Computed properties of NaCu3TiS4 (P-43m)

This crystal was derived from NaLi3TiS4 (P-43m; itself a constructed crystal) by replacing Li by Cu.

Method
The geometry is from r2SCAN (VASP, 520 eV cutoff) under symmetry constraints. Single-point runs followed with the hybrid HSE06 (Quantum ESPRESSO).

Computing times, on virtual CPUs of a shared Intel Xeon server
Method | k-points | One run
r2SCAN (VASP) | 4×4×4 | not given
TASK (VASP) | 4×4×4 | not given
HSE06 (Quantum ESPRESSO) | 3×3×3 | 6.8 min on 16 CPUs
DD-r2SCANH (VASP) | 3×3×3 | not given
HSE06+BSE (VASP) | 6×6×6 | not given
PBEsol+DMFT (w2dynamics) | 6×6×6 | not given
One run is the wall time to compute the 9-atom cell from scratch, at fixed geometry with those k-points, plus any analysis of its bands, orbitals and charges, which differs between methods. One run of DD-r2SCANH (VASP) leaves out the run for its permittivity. The time of a method with +BSE in its name includes its semilocal bands and screening, but not the run whose gap it borrows. DMFT's k-points and times are for primitive cells, which can have fewer atoms, and one run covers its bands and all the iterations of its loop.

The HSE06 k-mesh misses a band edge, which was reached by a step of 0.34 eV along the r2SCAN bands. The formation energy's elemental references include the S8 molecule. For the thermal conductivity, force constants were fitted to randomly displaced supercells, with k-meshes of their own, for the phonons' Boltzmann equation with three-phonon, four-phonon and isotope scattering. The crystal is perfect, ordered and at its 0 K volume, and conduction and scattering by electrons are left out. With r2SCAN or PBEsol, half of about 90 measured crystals came within a fifth and nine in ten within a factor of 2, not counting the softest and most anharmonic, for which no value is given. Heat that tunnels between modes is added, by Wigner's formula. Where no program gave Born charges under r2SCAN, PBEsol's were used, which in eleven tests changed a value by up to 4%. A learned potential lacks long-range dipole forces, and is typically 10 to 25% from DFT.

Structure
Cubic, P-43m (No. 215), with a = 5.614 Å
Cu 3c (0, 1/2, 1/2)
Na 1a (0, 0, 0)
S 4e (0.269, 0.269, 0.269)
Ti 1b (1/2, 1/2, 1/2)

Stability
At 0 K, PBEsol in the program VASP finds no imaginary vibration at the zone centre.

Properties
Band gap (eV): r2SCAN gives 1.83, HSE06 gives 2.76
Formation energy (eV/atom): r2SCAN gives −0.954
Volume per atom (Å³): r2SCAN gives 19.66
Mean lattice thermal conductivity at 300 K (W/(m K)): r2SCAN gives 1.81

In r2SCAN the gap is indirect; the valence edge is mainly Cu d and S p; the conduction edge is mainly Ti d. Dynamical mean-field theory (PBEsol+DMFT in w2dynamics; U = 3.7 eV and J = 0.57 eV on Ti d; a static U of 3 eV on S p) describes the paramagnet at 600 K. Such results depend on U and J, and a gap is typically 0.6 eV off. The paramagnet is an insulator, whose states are 4% Ti d just below the gap and 65% just above. It has a gap of about 1.6 eV and no large unscreened d moment. Excitons were added by the Bethe-Salpeter equation (HSE06+BSE, in VASP), on r2SCAN bands moved rigidly to the gap of HSE06. In tests, such excitons' binding energies lay 10 to 90% above those of published calculations. The ions are held still. In a polar crystal their screening weakens the real binding, at times severalfold if it is well under 1 eV. HSE06's gap is often 1 to 3 eV too narrow in a wide-gap crystal, and about 1 eV in a thin film, which puts the excitons too low by as much, and an index up to 15% too high. In HSE06+BSE, the lowest direct exciton's binding energy is 0.56 eV and the lowest bright exciton's energy is 2.74 eV. The binding energy counts from the smallest direct gap, and that exciton is dark or weak.